Trigonal Pb2BiI from first principles

This crystal was derived from Sr2BiI (R-3m; itself a constructed crystal) by replacing Sr by Pb.

Method
The geometry is from r2SCAN (VASP, 450 eV cutoff) under symmetry constraints. Single-point runs followed with TASK (GPAW). Values from PBEsol (VASP) and the machine-learned potential MACE-MPA-0 follow a separate relaxation.

Computing times, on virtual CPUs of a shared AMD EPYC server
Method | k-points | One run
r2SCAN (VASP) | 7×7×7 | not given
r2SCAN (GPAW) | 7×7×7 | 8.1 min on 4 CPUs
PBEsol (VASP) | 7×7×7 | not given
TASK (GPAW) | 7×7×7 | 7 min on 2 CPUs
HSE06 (VASP) | 3×3×3 | not given
CAM-B3LYP (VASP) | 3×3×3 | not given
MACE-MPA-0 | n/a | under 1 s on 1 CPU
One run is the wall time to compute the 4-atom cell from scratch, at fixed geometry with those k-points, plus any analysis of its bands, orbitals and charges, which differs between methods. Semilocal runs correct the energies, forces and stresses of HSE06 (VASP) and CAM-B3LYP (VASP) for a coarse k-mesh, and a single run's time leaves them out.

Spin-orbit coupling is left out of the properties listed below, though the crystal holds Bi, I and Pb. The formation energy's elemental references include the I2 molecule.

Properties
Property | r2SCAN | PBEsol | MACE-MPA-0 | TASK
Band gap (eV) | 0.00 | 0.00 | n/a | 0.34
Formation energy (eV/atom) | −0.345 | −0.264 | −0.273 | n/a
Volume per atom (Å³) | 37.69 | 35.81 | 39.16 | n/a
Bulk modulus (GPa) | 31 | 35 | 29 | n/a
Harmonic-mean hole mass (m_e) | n/a | n/a | n/a | 0.09
Shear modulus (GPa) | 16 | 18 | 10 | n/a
Debye temperature from elasticity (K) | 138 | 144 | 113 | n/a

It has no band gap in r2SCAN. CAM-B3LYP typically makes a semiconductor's gap 2.5 eV too wide. The hybrid CAM-B3LYP in the program VASP disagrees on the band gap, giving 1.23 eV.

Stability
At 0 K, PBEsol finds no imaginary vibration at the zone centre.

Structure
data_Pb2BiI
_symmetry_space_group_name_H-M 'R-3m'
_symmetry_Int_Tables_number 166
_cell_length_a 4.718
_cell_length_b 4.718
_cell_length_c 23.467
_cell_angle_alpha 90
_cell_angle_beta 90
_cell_angle_gamma 120
loop_
_atom_site_label
_atom_site_fract_x
_atom_site_fract_y
_atom_site_fract_z
Pb1 0 0 0.2615
I1 0 0 0.5
Bi1 0 0 0